Relaxed crystal structures

Pt2MnAl (Fm-3m), relaxed in r2SCAN:
{"group": "Fm-3m", "cell": {"a": 6.167}, "sites": [["Pt", "8c", 0.25, 0.25, 0.25], ["Mn", "4a", 0, 0, 0], ["Al", "4b", 0.5, 0.5, 0.5]]}

Mn3Co20B6 (Fm-3m), relaxed in r2SCAN:
{"group": "Fm-3m", "cell": {"a": 10.434}, "sites": [["Mn", "4a", 0, 0, 0], ["Mn", "8c", 0.25, 0.25, 0.25], ["Co", "32f", 0.3833, 0.3833, 0.3833], ["Co", "48h", 0, 0.173, 0.173], ["B", "24e", 0.2703, 0, 0]]}

MnNi6Al (Fm-3m), relaxed in r2SCAN:
{"group": "Fm-3m", "cell": {"a": 7.071}, "sites": [["Mn", "4a", 0, 0, 0], ["Al", "4b", 0.5, 0.5, 0.5], ["Ni", "24d", 0, 0.25, 0.25]]}

MnNi6Ge (Fm-3m), relaxed in r2SCAN:
{"group": "Fm-3m", "cell": {"a": 7.086}, "sites": [["Mn", "4a", 0, 0, 0], ["Ge", "4b", 0.5, 0.5, 0.5], ["Ni", "24d", 0, 0.25, 0.25]]}

MnCo2Te (Fm-3m), relaxed in r2SCAN:
{"group": "Fm-3m", "cell": {"a": 6.066}, "sites": [["Co", "8c", 0.25, 0.25, 0.25], ["Mn", "4a", 0, 0, 0], ["Te", "4b", 0.5, 0.5, 0.5]]}

MnCo2As (Cmcm), relaxed in r2SCAN:
{"group": "Cmcm", "cell": {"a": 3.773, "b": 14.915, "c": 3.759}, "sites": [["Co", "4c", 0, 0.0538, 0.25], ["Co", "4c", 0, 0.4497, 0.25], ["Mn", "4c", 0, 0.6782, 0.25], ["As", "4c", 0, 0.8472, 0.25]]}

MnCo2As (Cmcm), relaxed in r2SCAN:
{"group": "Cmcm", "cell": {"a": 5.371, "b": 8.984, "c": 4.244}, "sites": [["As", "4c", 0, 0.3331, 0.25], ["Mn", "4c", 0, 0.8514, 0.25], ["Co", "8g", 0.2565, 0.0842, 0.25]]}
